Relaxed point defects in SnMg2O4 (Imma)

Each is one defect in a periodic cell, named by the atoms that it adds and removes. Nearby atoms may have rearranged, and its site needn't be the most stable one. Unless it was free, the lattice is the bulk crystal's, which may come from another functional.

One Sn vacancy (Mg24O48Sn11, charge -4), loosely relaxed in r2SCAN:
83
Lattice="6.0458 0 8.5954 6.0458 0 -8.5954 3.0229 9.3249 4.2977" pbc="T T T"
Mg 6.057 1.535 -5.472
O 7.665 4.648 -4.362
Sn 9.075 3.141 -4.287
O 4.429 1.579 -4.247
O 7.659 1.573 -4.242
Mg 6.095 4.702 -3.158
O 3.065 0.103 -2.277
O 9.023 0.099 -2.27
O 9.042 2.994 -2.271
Mg 4.519 1.568 -2.15
Mg 7.582 1.567 -2.155
O 9.066 6.285 -2.25
Mg 7.636 7.889 -2.248
O 6.043 0.127 -2.037
O 6.047 3.013 -2.028
O 6.01 6.31 -2.018
O 9.069 9.151 -1.909
Mg 9.119 4.637 -1.181
O 1.599 1.768 -0.096
O 10.504 1.76 -0.084
O 4.645 1.547 -0.034
O 7.445 1.548 -0.028
Sn 12.095 2.953 0.017
Sn 6.043 3.103 0.009
O 4.626 4.64 0.041
O 7.468 4.637 0.038
Sn 6.051 6.206 -0.014
O 7.42 7.749 0
O 10.718 7.755 -0.008
O 10.681 4.672 0.054
Mg 9.08 7.807 1.102
Mg 2.984 1.561 1.174
Mg 9.106 1.563 1.169
O 6.054 3.198 2.043
O 6.056 6.076 2.014
O 12.076 6.101 2.028
O 12.087 3.23 2.07
Mg 7.557 4.663 2.145
Mg 10.599 4.653 2.119
Mg 4.514 4.673 2.173
O 3.026 6.095 2.221
O 3.037 3.225 2.263
O 9.057 3.25 2.28
O 9.06 6.128 2.251
Mg 6.006 7.763 3.123
Mg 12.131 7.765 3.118
Mg 6.034 1.519 3.192
O 4.433 4.653 4.238
Sn 3.022 0.002 4.296
Sn 9.068 -0.001 4.295
O 4.395 1.572 4.3
O 7.694 1.576 4.295
Sn 9.063 3.119 4.307
O 7.648 4.69 4.254
O 10.486 4.687 4.251
Sn 9.071 6.227 4.285
Sn 3.019 6.371 4.275
O 7.666 7.778 4.32
O 10.471 7.779 4.327
Sn 9.068 9.323 4.297
O 4.608 7.566 4.377
O 13.515 7.556 4.39
Mg 5.995 4.689 5.472
O 6.042 0.174 6.202
O 9.104 3.016 6.31
O 9.067 6.313 6.322
O 9.07 9.2 6.332
Mg 7.532 7.759 6.446
Mg 10.593 7.758 6.443
Mg 4.467 7.885 6.35
Mg 4.599 1.442 6.538
Mg 7.475 1.434 6.542
O 6.048 3.042 6.541
O 6.073 6.332 6.563
O 6.089 9.226 6.564
O 12.047 9.224 6.57
Mg 9.017 4.624 7.451
O 10.683 7.746 8.54
O 7.453 7.754 8.534
Sn 6.038 6.185 8.579
O 7.447 4.677 8.654
Mg 9.055 7.79 9.764
Mg 7.557 4.663 10.741

One interstitial O atom (Mg24O49Sn12, charge -2), loosely relaxed in r2SCAN:
85
Lattice="6.0458 0 8.5954 6.0458 0 -8.5954 3.0229 9.3249 4.2977" pbc="T T T"
Mg 7.538 4.564 -6.41
Mg 6.018 1.526 -5.473
O 4.418 1.574 -4.267
O 7.611 1.63 -4.267
O 7.667 4.656 -4.312
Sn 8.965 0.048 -4.161
Mg 6.003 4.71 -3.169
O 3.022 0.144 -2.282
O 9.065 3.103 -2.255
O 9.089 6.357 -2.271
O 9.127 9.199 -2.275
Mg 7.601 7.798 -2.17
O 5.988 0.18 -2.082
O 8.879 0.409 -2.11
Mg 4.48 1.607 -2.145
Mg 10.556 1.553 -2.127
Mg 7.482 1.723 -2.144
O 6.118 6.357 -2.055
O 5.974 3.065 -2.031
Mg 9.121 4.731 -1.143
Sn 6.08 0.017 -0.058
O 7.485 7.809 -0.06
O 1.447 1.503 -0.033
O 10.688 1.523 -0.04
O 4.613 1.557 -0.026
O 7.402 1.638 -0.023
Sn 12.081 3.068 -0.012
Sn 5.984 3.15 0.006
O 4.634 4.717 0.038
O 7.451 4.676 0.021
O 10.747 4.665 -0.003
Sn 6.067 6.251 -0.023
O 10.679 7.758 -0.041
Mg 9.055 1.556 1.118
Mg 9.09 7.816 1.125
Mg 3.024 1.506 1.224
O 12.054 3.121 2.028
O 6.011 3.231 2.04
Mg 10.596 4.597 2.049
O 6.061 6.126 2.011
Mg 7.54 4.651 2.117
O 12.081 5.935 2.084
O 9.063 6.089 2.109
O 9.032 3.207 2.225
Mg 4.528 4.685 2.15
O 3.051 3.185 2.299
O 3.04 6.06 2.298
Mg 12.23 7.839 2.869
Mg 6.018 1.533 3.112
Mg 6.058 7.791 3.098
O 10.526 4.608 4.121
Sn 9.178 6.241 4.087
O 10.56 7.846 4.144
O 7.662 4.701 4.192
Sn 9.071 0.026 4.273
O 7.649 1.573 4.303
Sn 3.056 3.133 4.324
Sn 9.057 3.15 4.278
O 4.473 4.674 4.266
Sn 3.034 6.216 4.301
O 4.489 7.755 4.348
O 7.703 7.775 4.265
O 13.726 7.779 4.309
Sn 3.066 9.303 4.272
O 4.428 1.565 4.365
Mg 6.08 4.66 5.475
O 9.35 6.27 6.019
O 9.037 3.07 6.31
Mg 10.655 7.772 6.346
O 9.126 9.195 6.278
Mg 7.551 1.569 6.434
Mg 7.693 7.634 6.405
O 6.038 2.968 6.537
Mg 4.607 7.731 6.489
O 12.134 9.238 6.528
O 6.092 0.104 6.552
O 6.077 6.304 6.573
O 6.162 9.163 6.686
Mg 8.999 4.92 7.467
O 8.263 6.704 8.077
O 10.741 7.81 8.524
O 7.49 4.424 8.719
Sn 6.336 6.249 8.66
Mg 9.002 7.668 9.648
O 7.065 8.004 9.615

One interstitial O atom (Mg24O49Sn12, charge -1, atomic moments summing to 0.9 μB), loosely relaxed in r2SCAN:
85
Lattice="6.0458 0 8.5954 6.0458 0 -8.5954 3.0229 9.3249 4.2977" pbc="T T T"
Mg 7.545 4.595 -6.428
Mg 6.016 1.542 -5.483
O 4.428 1.579 -4.264
O 7.614 1.615 -4.275
O 7.669 4.658 -4.327
Sn 8.976 0.06 -4.217
Mg 6.028 4.692 -3.156
O 3.033 0.14 -2.281
O 9.072 3.06 -2.266
O 9.081 6.345 -2.278
O 9.114 9.202 -2.273
O 8.93 0.311 -2.164
Mg 7.585 7.789 -2.174
O 6.019 0.161 -2.077
Mg 10.572 1.549 -2.144
Mg 4.506 1.594 -2.146
Mg 7.511 1.673 -2.148
O 6.094 6.349 -2.054
O 6.005 3.043 -2.033
Mg 9.101 4.703 -1.164
Sn 6.09 0.01 -0.054
O 7.49 7.797 -0.06
O 1.445 1.525 -0.029
O 10.684 1.532 -0.044
O 4.632 1.553 -0.034
O 7.431 1.615 -0.037
Sn 6.007 3.142 0.001
O 4.631 4.707 0.033
O 7.461 4.669 0.022
O 10.72 4.661 0
Sn 6.076 6.237 -0.023
O 10.691 7.756 -0.047
Mg 9.063 1.558 1.137
Mg 9.088 7.797 1.139
Mg 3.036 1.526 1.201
O 6.027 3.229 2.033
O 12.065 3.154 2.021
O 6.061 6.122 2.011
Mg 10.584 4.611 2.081
Mg 4.539 4.679 2.145
Mg 7.548 4.656 2.125
O 12.07 5.969 2.061
O 9.045 3.213 2.242
O 9.067 6.092 2.16
O 3.044 3.198 2.282
O 3.045 6.07 2.283
Mg 12.215 7.798 2.918
Mg 6.037 1.541 3.11
Mg 6.059 7.788 3.096
O 10.512 4.637 4.175
O 7.664 4.697 4.215
Sn 9.149 6.233 4.158
O 10.547 7.807 4.201
Sn 9.088 0.025 4.277
O 4.428 1.556 4.342
O 7.658 1.57 4.314
Sn 3.052 3.129 4.311
Sn 9.062 3.143 4.288
O 4.467 4.669 4.261
Sn 3.038 6.215 4.292
O 4.478 7.762 4.34
O 7.694 7.777 4.268
O 13.73 7.778 4.302
Sn 3.06 9.319 4.281
Mg 6.072 4.658 5.47
O 9.244 6.287 6.131
O 9.051 3.053 6.321
O 9.111 9.205 6.28
Mg 7.563 1.569 6.442
Mg 7.622 7.712 6.353
Mg 10.634 7.778 6.38
O 6.043 2.976 6.542
Mg 4.574 7.736 6.467
O 12.127 9.233 6.537
O 6.096 0.114 6.561
O 6.063 6.313 6.57
O 6.132 9.17 6.647
Mg 9.024 4.816 7.457
O 8.203 6.892 8.086
O 10.75 7.804 8.537
Sn 6.039 3.073 8.583
Sn 6.205 6.219 8.632
O 7.466 4.507 8.675
O 7.147 7.983 9.499
Mg 9.099 7.72 9.722

One interstitial Mg atom (Mg25O48Sn12, charge +2), loosely relaxed in r2SCAN:
85
Lattice="6.0458 0 8.5954 6.0458 0 -8.5954 3.0229 9.3249 4.2977" pbc="T T T"
Mg 7.551 4.608 -6.441
Mg 6.252 1.471 -5.36
O 4.392 1.577 -4.464
O 7.624 4.63 -4.325
Sn 9.028 6.192 -4.286
O 7.717 1.509 -4.16
Mg 6.012 4.681 -3.109
O 3.011 0.132 -2.29
O 9.037 6.329 -2.263
O 9.001 9.242 -2.266
Mg 4.496 1.585 -2.158
Mg 7.486 1.59 -2.155
O 9.071 2.966 -2.242
O 5.967 0.137 -2.073
O 9.062 0.06 -2.089
Mg 7.542 7.737 -2.136
Mg 10.56 7.761 -2.118
O 6 3.012 -2.039
O 6.004 6.368 -2.044
Mg 9.032 4.635 -1.162
O 7.377 1.507 -0.102
O 7.416 7.801 -0.069
Sn 5.909 0.022 -0.032
O 1.383 1.542 -0.028
O 10.593 1.462 0.012
O 4.561 1.586 -0.043
Sn 6.023 3.112 0.004
O 10.654 4.621 0.024
O 4.599 4.676 0.033
O 7.423 4.675 0.029
Sn 6.011 6.222 -0.014
Sn 12.069 6.17 -0.027
O 10.676 7.757 0.028
Mg 8.897 0.301 0.13
Sn 12.115 9.28 0.077
Mg 3.002 1.539 1.196
Mg 9.009 7.791 1.166
Mg 10.099 1.767 1.977
O 11.88 3.013 2.011
O 5.998 3.231 2.028
O 12.075 5.929 1.989
O 5.998 6.124 2.013
Mg 4.501 4.663 2.141
Mg 10.505 4.691 2.144
Mg 7.506 4.686 2.15
O 2.955 3.185 2.304
O 9.021 3.32 2.326
O 2.969 6.102 2.286
O 9.052 6.159 2.282
Mg 12.088 7.518 2.995
Mg 6.055 1.553 3.092
Mg 6.013 7.773 3.101
Sn 9.026 0.005 4.279
O 7.645 1.563 4.327
Sn 3.051 3.099 4.333
Sn 8.987 3.188 4.34
O 4.416 4.661 4.26
O 7.603 4.724 4.278
O 10.454 4.714 4.28
Sn 9.046 6.255 4.302
O 7.606 7.773 4.33
O 13.608 7.816 4.327
O 10.547 7.896 4.31
Sn 3.055 9.291 4.282
O 4.442 1.509 4.366
O 4.411 7.745 4.351
Mg 6.009 4.669 5.472
O 9.045 2.995 6.332
O 9.043 6.355 6.325
O 9.019 9.208 6.301
Mg 4.548 1.55 6.438
Mg 7.543 1.543 6.438
Mg 7.518 7.78 6.458
Mg 10.52 7.779 6.452
O 12.121 9.302 6.451
O 6.039 0.103 6.566
O 6.022 2.973 6.554
O 6.021 6.328 6.564
O 5.993 9.212 6.623
Mg 9.054 4.669 7.421
O 10.649 7.805 8.521
Sn 6.03 3.091 8.561
O 7.44 4.608 8.642
O 7.438 7.73 8.616
Mg 9.076 7.758 9.774

One interstitial Sn atom (Mg24O48Sn13, charge +4), loosely relaxed in r2SCAN:
85
Lattice="6.0458 0 8.5954 6.0458 0 -8.5954 3.0229 9.3249 4.2977" pbc="T T T"
Mg 6.014 1.55 -5.487
O 7.58 4.648 -4.395
Sn 9.018 6.219 -4.32
O 7.615 1.549 -4.249
O 4.455 1.55 -4.239
Sn 8.939 3.153 -4.182
Mg 6.016 4.669 -3.115
O 9.002 6.299 -2.294
O 9.08 9.236 -2.338
O 3.049 0.109 -2.198
O 9.004 0.116 -2.19
Mg 4.519 1.549 -2.164
O 9.005 2.983 -2.19
Mg 10.471 7.696 -2.172
Mg 7.541 7.776 -2.161
Mg 7.538 1.55 -2.113
O 6.03 0.137 -2.022
O 6.03 2.963 -2.021
O 6.044 6.321 -2.003
Mg 9.044 4.682 -1.154
O 1.3 1.549 -0.221
O 10.736 1.55 -0.175
O 7.463 7.773 -0.056
O 10.6 7.776 -0.098
Sn 6.069 3.157 -0.041
O 10.636 4.658 0.04
Sn 6.047 6.226 0.029
Sn 12.039 6.208 -0.023
O 7.436 1.549 0.139
O 4.64 4.632 0.097
O 7.456 4.652 0.104
Sn 6.083 9.304 0.081
Sn 11.962 9.268 0.116
O 4.634 1.55 0.226
Mg 9.327 1.548 0.999
Mg 2.682 1.552 0.956
Mg 9.038 7.754 1.183
O 12.103 3.189 1.96
O 12.024 6.125 2.004
O 6.066 0.045 2.096
O 6.064 3.053 2.098
Mg 10.562 4.646 2.136
Mg 13.491 4.732 2.128
O 6.046 6.071 2.064
Mg 7.58 4.714 2.193
Mg 4.497 4.758 2.168
O 2.96 6.067 2.243
O 8.94 0.03 2.285
O 3.213 0.109 2.293
O 3.216 2.988 2.294
O 8.94 3.07 2.285
O 9.067 6.102 2.294
Sn 4.746 1.547 2.462
Mg 7.467 1.551 2.459
Mg 12.066 7.742 3.144
Mg 6.04 7.752 3.151
O 4.353 4.627 4.237
O 10.486 4.652 4.242
O 7.672 4.656 4.273
Sn 9.07 6.201 4.326
O 4.419 7.751 4.33
O 13.658 7.766 4.338
Sn 9.091 9.265 4.255
O 4.333 1.548 4.407
O 7.723 1.55 4.37
Sn 9.106 3.12 4.38
O 7.661 7.791 4.395
O 10.48 7.773 4.403
Mg 6.008 4.669 5.418
Mg 4.546 1.55 6.422
Mg 7.492 1.55 6.368
O 9.097 2.991 6.398
O 9.07 6.353 6.361
O 6.007 0.073 6.484
O 6.006 3.027 6.484
O 5.983 6.356 6.54
Mg 7.52 7.665 6.466
Mg 10.605 7.712 6.491
Mg 9.062 4.673 7.45
Sn 6.021 3.141 8.5
O 7.378 7.796 8.535
O 7.441 4.676 8.629
O 10.695 7.768 8.571
Mg 9.032 7.754 9.716
Sn 9.043 9.283 12.797

One interstitial Sn atom (Mg24O48Sn13, charge +2), loosely relaxed in r2SCAN:
85
Lattice="6.0458 0 8.5954 6.0458 0 -8.5954 3.0229 9.3249 4.2977" pbc="T T T"
Mg 6.025 1.573 -5.501
O 7.632 4.683 -4.358
Sn 3.087 0.019 -4.338
Sn 8.956 0.052 -4.339
O 7.594 1.606 -4.283
Sn 9.044 6.209 -4.252
O 4.46 1.532 -4.242
Mg 6.052 4.636 -3.125
O 9.009 0.124 -2.31
O 9.034 2.999 -2.303
O 9.073 6.346 -2.253
O 9.054 9.222 -2.282
Mg 10.542 1.537 -2.195
Mg 7.533 1.567 -2.161
Mg 7.57 7.775 -2.161
Mg 4.544 1.517 -2.128
O 5.999 0.09 -2.007
O 6.022 2.99 -2.011
O 6.068 6.319 -2.039
Mg 9.024 4.635 -1.211
O 1.384 1.587 -0.05
O 10.624 1.575 -0.065
Sn 11.864 6.22 -0.08
O 10.561 7.811 -0.091
Sn 12.027 0.057 0.015
O 4.634 1.515 -0.019
O 7.474 1.547 -0.041
Sn 6.054 3.066 0.024
Sn 12.037 3.104 -0.037
O 4.662 4.624 0.027
O 10.586 4.633 0.014
Sn 6.141 6.184 -0.027
O 7.486 7.766 -0.045
O 7.477 4.635 0.066
Mg 2.992 1.595 1.148
Mg 9.061 1.56 1.162
Mg 9.059 7.77 1.191
O 12.066 6.102 1.947
O 12.047 3.224 1.997
O 5.974 6.172 2.022
Mg 4.198 7.984 2.037
O 5.904 9.261 2.033
O 6.054 3.208 2.058
Mg 10.551 4.642 2.129
O 2.989 3.274 2.235
Mg 4.562 4.61 2.178
Mg 7.562 4.635 2.17
Mg 13.514 4.626 2.167
O 9.064 3.209 2.259
O 9.041 6.097 2.278
O 3.089 6.181 2.307
Mg 6.032 1.512 3.144
Mg 12.139 7.777 3.054
Mg 6.311 7.707 3.242
O 4.421 4.672 4.25
O 4.44 7.799 4.158
O 7.668 1.519 4.318
O 4.382 1.556 4.289
Sn 3.006 3.123 4.269
Sn 9.061 3.074 4.271
O 10.495 4.613 4.265
O 7.679 4.657 4.283
Sn 9.14 6.186 4.307
O 10.537 7.751 4.318
O 13.705 7.774 4.331
Sn 9.131 9.319 4.319
O 7.765 7.743 4.406
Mg 6.033 4.657 5.444
O 9.068 2.848 6.29
O 9.093 9.163 6.35
Mg 7.503 1.582 6.423
O 9.111 6.259 6.358
Mg 4.5 7.82 6.395
Mg 10.664 7.79 6.38
Mg 7.448 7.851 6.365
O 6.012 3.005 6.527
O 5.971 6.352 6.488
O 12.125 9.211 6.536
O 5.968 9.256 6.505
O 6.033 0.159 6.587
Mg 9.115 4.431 7.314
O 7.231 7.808 8.424
O 7.395 4.672 8.552
O 10.76 7.8 8.592
Sn 8.866 6.624 8.751

One interstitial Sn atom (Mg24O48Sn13, charge +3, atomic moments summing to 0.9 μB), loosely relaxed in r2SCAN:
85
Lattice="6.0458 0 8.5954 6.0458 0 -8.5954 3.0229 9.3249 4.2977" pbc="T T T"
Mg 6.035 1.567 -5.498
O 7.643 4.706 -4.373
Sn 3.067 0.011 -4.342
Sn 8.992 0.054 -4.323
O 4.453 1.518 -4.26
O 7.608 1.601 -4.28
Sn 9.046 6.225 -4.269
Mg 6.066 4.647 -3.126
O 9.023 0.12 -2.303
O 9.036 3.007 -2.305
O 9.076 6.351 -2.261
O 9.057 9.22 -2.285
Mg 7.534 1.568 -2.163
Mg 10.543 1.556 -2.181
Mg 7.569 7.774 -2.165
Mg 10.546 7.824 -2.189
Mg 4.549 1.498 -2.143
O 5.999 0.085 -2.003
O 6.003 3.002 -2.008
O 6.06 6.325 -2.033
Mg 9.034 4.64 -1.213
O 10.63 1.59 -0.055
Sn 11.865 6.227 -0.069
O 10.59 7.825 -0.075
Sn 12.026 0.063 0.017
O 4.624 1.519 -0.023
O 7.464 1.548 -0.044
O 1.389 1.601 -0.044
Sn 6.04 3.068 0.017
Sn 12.05 3.116 -0.027
O 10.608 4.635 0.015
O 4.588 4.691 0.025
Sn 6.154 6.179 -0.026
O 7.466 7.77 -0.044
O 7.467 4.623 0.056
Mg 2.994 1.592 1.163
Mg 9.054 1.562 1.158
Mg 9.059 7.772 1.19
O 6.043 3.214 2.041
O 12.058 3.235 1.996
O 12.065 6.1 1.953
O 5.98 6.152 2.013
Mg 4.175 8.01 2.03
O 5.884 9.234 2.009
Mg 10.548 4.652 2.136
O 2.99 3.282 2.237
Mg 4.566 4.608 2.176
Mg 7.562 4.637 2.168
Mg 13.51 4.627 2.176
O 3.082 6.207 2.192
O 9.064 3.215 2.253
O 9.036 6.1 2.284
Mg 6.029 1.512 3.132
Mg 12.126 7.771 3.063
Mg 6.309 7.688 3.227
O 4.429 7.787 4.135
O 4.41 4.698 4.227
O 7.66 1.509 4.304
O 4.399 1.564 4.299
Sn 3.006 3.121 4.27
Sn 9.062 3.067 4.256
O 10.484 4.623 4.295
O 7.682 4.662 4.306
Sn 9.129 6.179 4.319
O 10.52 7.73 4.336
O 13.707 7.771 4.318
Sn 9.122 9.317 4.319
O 7.757 7.723 4.418
Mg 6.016 4.678 5.447
O 9.068 2.795 6.263
O 9.09 9.159 6.346
Mg 7.492 1.58 6.416
Mg 10.661 7.794 6.378
Mg 7.452 7.852 6.376
O 6.034 3.038 6.55
O 9.094 6.262 6.474
O 5.977 6.363 6.505
O 5.99 9.249 6.534
O 12.109 9.201 6.541
O 6.023 0.183 6.595
Mg 9.126 4.355 7.264
O 7.316 7.758 8.449
O 7.498 4.758 8.571
O 10.667 7.734 8.6
Sn 8.899 6.535 8.708

O in place of one Mg atom (Mg23O49Sn12, charge +2), loosely relaxed in r2SCAN:
84
Lattice="6.0458 0 8.5954 6.0458 0 -8.5954 3.0229 9.3249 4.2977" pbc="T T T"
O 6.043 0.369 -6.507
O 6.047 1.528 -5.783
Sn 9.063 3.118 -4.285
O 7.658 4.703 -4.331
Sn 9.08 6.228 -4.259
O 4.355 1.554 -4.17
O 7.74 1.556 -4.154
Mg 6.019 4.615 -3.135
O 2.996 0.104 -2.267
O 9.097 0.084 -2.245
O 9.096 3.027 -2.246
O 9.077 6.423 -2.229
Mg 4.539 1.555 -2.121
Mg 7.543 1.556 -2.115
Mg 7.437 7.667 -2.142
O 6.038 0.115 -1.995
O 6.038 2.997 -1.997
O 6.013 6.281 -2.033
Mg 9.046 4.682 -1.145
O 1.397 1.56 -0.079
O 10.701 1.561 -0.09
O 7.459 7.764 -0.07
Sn 6.036 0.003 0.025
O 4.617 1.554 -0.005
O 7.456 1.554 -0.011
Sn 6.036 3.103 0.022
Sn 6.031 6.217 0.014
Sn 12.103 6.203 0.038
O 10.684 7.733 -0.029
Sn 12.088 9.323 0.013
O 10.716 4.586 0.103
O 4.616 4.671 0.072
O 7.452 4.676 0.053
Mg 3.015 1.556 1.194
Mg 9.072 1.556 1.167
Mg 9.042 7.824 1.165
O 6.043 3.24 2.05
O 6.032 6.125 2.048
O 12.089 2.665 2.115
Mg 7.538 4.686 2.149
O 12.101 6.011 2.069
O 9.129 3.237 2.239
Mg 4.556 4.68 2.167
Mg 1.635 4.781 2.169
Mg 10.455 4.779 2.152
O 2.966 3.251 2.273
O 3.05 6.186 2.301
O 9.034 6.158 2.266
Mg 6.05 1.556 3.109
Mg 6.063 7.786 3.132
Mg 12.074 7.756 3.155
O 7.668 4.664 4.229
O 10.479 4.676 4.224
O 4.437 1.558 4.299
O 7.661 1.556 4.285
Sn 9.075 3.116 4.283
O 4.427 4.694 4.269
Sn 9.054 6.229 4.315
O 7.635 7.767 4.368
O 10.479 7.762 4.35
O 13.741 7.847 4.399
O 4.408 7.857 4.415
Mg 6.071 4.661 5.402
Mg 7.578 1.555 6.35
O 9.044 3.008 6.328
O 9.055 6.31 6.349
O 9.066 9.196 6.349
O 6.05 0.134 6.442
Mg 4.519 1.556 6.362
O 6.051 2.981 6.435
Mg 10.563 7.752 6.446
Mg 4.651 7.666 6.469
Mg 7.578 7.757 6.463
O 12.145 9.2 6.537
O 6.07 6.253 6.6
O 5.995 9.185 6.572
Mg 9.09 4.65 7.432
Sn 6.05 0.027 8.413
Sn 6.05 3.09 8.404
O 10.685 7.774 8.528
O 7.447 7.741 8.568
Sn 12.095 9.317 8.58
O 7.433 4.576 8.715
Mg 9.092 7.78 9.703

O in place of one Mg atom (Mg23O49Sn12, charge -2), loosely relaxed in r2SCAN:
84
Lattice="6.0458 0 8.5954 6.0458 0 -8.5954 3.0229 9.3249 4.2977" pbc="T T T"
Mg 7.579 4.644 -6.413
Mg 5.911 1.533 -5.512
O 7.704 1.941 -4.928
O 4.375 1.565 -4.267
O 7.692 4.728 -4.307
O 7.215 0.933 -3.896
Mg 6.053 4.683 -3.13
O 2.976 0.133 -2.268
O 9.243 3.122 -2.277
O 9.088 6.356 -2.251
O 9.054 9.194 -2.268
Mg 4.602 1.548 -2.157
Mg 10.506 1.539 -2.101
Mg 7.558 7.777 -2.142
Mg 10.596 7.769 -2.101
O 5.837 3.142 -2
O 6.053 6.356 -2.036
Mg 9.086 4.693 -1.16
Sn 0.018 0.007 0.006
Sn 6.065 0.022 -0.007
O 10.683 1.549 0
O 1.427 1.562 0.02
O 4.606 1.559 0.03
Sn 6.071 3.09 -0.029
Sn 12.093 3.104 0.005
O 7.478 4.687 0.038
O 10.69 4.657 0.042
Sn 6.047 6.221 -0.002
O 10.684 7.638 -0.002
O 7.449 7.779 -0.047
O 7.415 1.554 0.139
O 4.642 4.709 0.079
Sn 12.053 9.265 0.123
Mg 9.051 1.558 1.181
Mg 9.063 7.753 1.166
Mg 3.01 1.575 1.309
O 12.043 3.233 2.016
O 6.052 3.259 2.035
O 6.081 6.15 2.034
Mg 4.571 4.714 2.142
Mg 7.556 4.665 2.146
O 12.116 6.055 2.06
O 12.347 9.247 2.079
Mg 10.575 4.663 2.152
O 9.069 3.224 2.279
O 3.107 3.327 2.275
O 9.071 6.085 2.277
O 3.038 6.153 2.283
O 8.811 9.249 2.339
Mg 6.015 1.56 3.092
Mg 6.107 7.814 3.137
Mg 12.112 7.7 3.175
O 4.512 4.744 4.246
Sn 9.035 0.003 4.313
O 4.393 1.538 4.339
O 7.62 1.564 4.318
Sn 9.043 3.121 4.313
Sn 3.113 3.191 4.348
O 7.644 4.668 4.265
O 10.473 4.671 4.26
Sn 9.055 6.229 4.311
Sn 3.059 6.253 4.309
O 7.638 7.739 4.419
O 4.476 7.796 4.358
O 10.494 7.75 4.359
O 13.724 7.773 4.364
Mg 6.064 4.658 5.501
O 9.021 2.993 6.33
O 9.089 6.302 6.348
O 9.062 9.187 6.347
Mg 7.561 1.564 6.464
Mg 7.561 7.772 6.484
Mg 10.571 7.775 6.456
O 6.097 0.137 6.589
O 6.067 2.984 6.58
O 6.062 6.304 6.582
O 12.096 9.22 6.579
O 6.037 9.184 6.665
Mg 9.123 4.635 7.437
O 7.491 4.635 8.645
Sn 6.088 6.184 8.616
O 7.487 7.721 8.556
O 10.664 7.774 8.565
Mg 9.048 7.807 9.791

O in place of one Mg atom (Mg23O49Sn12, charge -4), loosely relaxed in r2SCAN:
84
Lattice="6.0458 0 8.5954 6.0458 0 -8.5954 3.0229 9.3249 4.2977" pbc="T T T"
Mg 6.071 1.448 -5.322
O 7.952 1.896 -5.027
O 4.328 1.603 -4.297
O 7.728 4.734 -4.33
Sn 8.536 0.105 -4.188
O 6.571 0.291 -3.834
Mg 6.094 4.654 -3.142
O 2.87 0.171 -2.334
O 9.271 3.17 -2.315
O 9.092 6.36 -2.29
O 9.072 9.192 -2.315
Mg 4.595 1.51 -2.199
Mg 10.495 1.53 -2.181
Mg 7.585 7.8 -2.17
O 6.085 6.349 -2.077
O 5.844 3.093 -2.002
Mg 9.147 4.716 -1.168
O 7.419 7.79 -0.089
Sn 0.05 0.017 -0.013
O 10.67 1.542 -0.042
O 1.446 1.572 0.023
Sn 6.068 3.092 -0.018
Sn 12.089 3.083 0.036
O 7.503 4.687 0.002
Sn 6.082 6.239 -0.036
O 10.677 7.459 -0.039
Sn 5.981 0.02 0.113
O 7.387 1.523 0.131
O 4.586 1.603 0.146
O 10.717 4.626 0.079
O 4.688 4.736 0.052
Mg 9.056 7.898 1.138
Mg 9.064 1.574 1.158
Mg 2.929 1.616 1.489
O 6.116 3.308 2.03
O 6.147 6.204 2.007
O 12.2 9.315 1.996
O 12.078 3.189 2.062
Mg 7.607 4.71 2.116
Mg 4.641 4.801 2.134
O 12.15 6.038 2.105
O 9.08 3.254 2.248
O 3.229 3.461 2.188
Mg 1.577 4.632 2.18
Mg 10.614 4.67 2.168
O 9.101 6.126 2.295
O 3.075 6.2 2.258
O 8.348 9.03 2.595
Mg 6.004 1.601 3.103
Mg 12.102 7.746 3.121
Mg 6.305 7.921 3.102
O 4.562 4.8 4.229
Sn 9.023 0.026 4.265
O 4.488 1.603 4.346
O 7.614 1.6 4.285
Sn 9.045 3.141 4.291
Sn 3.198 3.2 4.278
O 7.659 4.674 4.251
O 10.49 4.674 4.268
Sn 9.065 6.24 4.334
Sn 3.082 6.275 4.273
O 4.514 7.81 4.312
O 13.722 7.791 4.318
O 10.483 7.789 4.355
O 7.608 7.659 4.604
Mg 6.085 4.654 5.499
O 9.024 3.007 6.319
Mg 7.534 1.599 6.444
O 9.156 6.273 6.372
Mg 10.592 7.759 6.442
O 9.082 9.186 6.426
Mg 4.589 7.702 6.472
O 12.09 9.224 6.535
O 6.059 0.161 6.572
O 6.084 3.003 6.597
O 6.103 6.244 6.602
Mg 7.561 7.772 6.613
O 6.013 9.12 6.693
Mg 9.129 4.62 7.464
O 10.675 7.776 8.525
Sn 6.159 6.188 8.648
O 7.519 7.675 8.601
O 7.511 4.596 8.669
Mg 9.061 7.844 9.757
